Relaxed structures: R-3c AlF3(01-12) on P42/nmc HfO2(100)

3 cells of AlF3(01-12) on 4 of HfO2(100), with [01-1-1] along [001]; the film is strained by +3.1% and −0.9% in the plane and −0.3% along its normal. The learned potential PET-MAD placed the film on the substrate, for up to three pairs of terminations. DFT then relaxed up to 6 Å on each side of the interface, with the rest of the substrate held and the rest of the film rigid, and the same atoms of each slab alone.

The strained slab of R-3c AlF3(01-12) alone (36 Al and 108 F atoms), relaxed in r2SCAN+rVV10:
144
Lattice="0 5.1523 0 -14.2569 0 0 0 0 34.56" pbc="T T F"
F -11.938 2.268 6.907
F -7.185 2.266 6.912
F -2.435 2.266 6.91
F -10.291 3.795 8.224
F -5.533 3.791 8.227
F -0.785 3.797 8.225
F -10.003 1.158 8.256
F -5.249 1.161 8.255
F -0.5 1.158 8.257
Al -11.407 2.333 8.481
Al -6.654 2.333 8.486
Al -1.903 2.335 8.483
Al -13.821 4.922 8.808
Al -9.07 4.921 8.807
Al -4.318 4.923 8.807
F -12.427 0.841 8.967
F -7.678 0.841 8.963
F -2.924 0.842 8.964
F -12.724 3.547 8.966
F -7.976 3.544 8.964
F -3.227 3.544 8.964
F -10.96 2.395 10.31
F -6.195 2.398 10.313
F -1.45 2.391 10.312
F -9.618 4.976 10.452
F -4.864 4.978 10.453
F -0.111 4.979 10.453
F -12.826 1.372 11.744
F -8.073 1.375 11.745
F -3.322 1.376 11.746
F -12.428 3.959 11.738
F -7.677 3.959 11.742
F -2.928 3.954 11.742
Al -11.432 2.476 12.065
Al -6.679 2.477 12.065
Al -1.925 2.476 12.066
Al -13.81 5.054 12.147
Al -9.059 5.057 12.146
Al -4.305 5.056 12.147
F -10.454 1.001 12.475
F -5.694 1.007 12.471
F -0.944 1.002 12.475
F -10.052 3.575 12.464
F -5.294 3.57 12.463
F -0.543 3.571 12.469
F -11.92 2.563 13.834
F -7.168 2.563 13.834
F -2.415 2.563 13.834
F -13.288 5.143 13.834
F -8.535 5.143 13.834
F -3.783 5.143 13.834
F -9.999 1.597 15.2
F -5.247 1.597 15.2
F -0.494 1.597 15.2
F -10.454 4.178 15.202
F -5.701 4.178 15.202
F -0.949 4.178 15.202
Al -13.79 0.096 15.558
Al -9.037 0.096 15.558
Al -4.285 0.096 15.558
Al -11.412 2.672 15.556
Al -6.659 2.672 15.556
Al -1.907 2.672 15.556
F -12.377 1.175 15.908
F -7.624 1.175 15.908
F -2.872 1.175 15.908
F -12.829 3.744 15.91
F -8.076 3.744 15.91
F -3.324 3.744 15.91
F -9.544 0.191 17.281
F -4.792 0.191 17.281
F -0.039 0.191 17.281
F -10.912 2.771 17.281
F -6.159 2.771 17.281
F -1.407 2.771 17.281
F -12.83 1.805 18.649
F -8.077 1.805 18.649
F -3.325 1.805 18.649
F -12.375 4.377 18.648
F -7.623 4.377 18.648
F -2.871 4.377 18.648
Al -13.788 0.3 19.003
Al -9.036 0.3 19.003
Al -4.283 0.3 19.003
Al -11.413 2.876 19.005
Al -6.661 2.876 19.005
Al -1.909 2.876 19.005
F -10.452 1.371 19.358
F -5.7 1.371 19.358
F -0.948 1.371 19.358
F -10.001 3.954 19.355
F -5.248 3.954 19.355
F -0.496 3.954 19.355
F -13.288 0.398 20.728
F -8.535 0.398 20.728
F -3.783 0.398 20.728
F -11.92 2.971 20.728
F -7.168 2.971 20.728
F -2.415 2.971 20.728
F -9.999 2.005 22.095
F -5.247 2.005 22.095
F -0.494 2.005 22.095
F -10.454 4.585 22.096
F -5.701 4.585 22.096
F -0.949 4.585 22.096
Al -11.416 3.081 22.419
Al -6.664 3.081 22.419
Al -1.912 3.081 22.419
Al -13.796 0.507 22.493
Al -9.044 0.507 22.493
Al -4.292 0.507 22.493
F -12.383 1.593 22.816
F -7.631 1.593 22.816
F -2.879 1.593 22.816
F -12.817 4.161 22.82
F -8.065 4.161 22.82
F -3.312 4.161 22.82
F -10.857 3.176 24.113
F -6.104 3.176 24.113
F -1.352 3.176 24.113
F -9.51 0.593 24.252
F -4.758 0.593 24.252
F -0.005 0.593 24.252
F -12.817 2.176 25.601
F -8.065 2.176 25.601
F -3.312 2.176 25.601
F -12.486 4.622 25.629
F -7.734 4.622 25.629
F -2.981 4.622 25.629
Al -11.407 3.23 25.758
Al -6.655 3.23 25.758
Al -1.902 3.23 25.758
Al -13.823 0.668 26.096
Al -9.07 0.668 26.096
Al -4.318 0.668 26.096
F -10.495 1.825 26.306
F -5.743 1.825 26.306
F -0.99 1.825 26.306
F -10.172 4.341 26.355
F -5.419 4.341 26.355
F -0.667 4.341 26.355
F -13.299 0.771 27.677
F -8.546 0.771 27.677
F -3.794 0.771 27.677
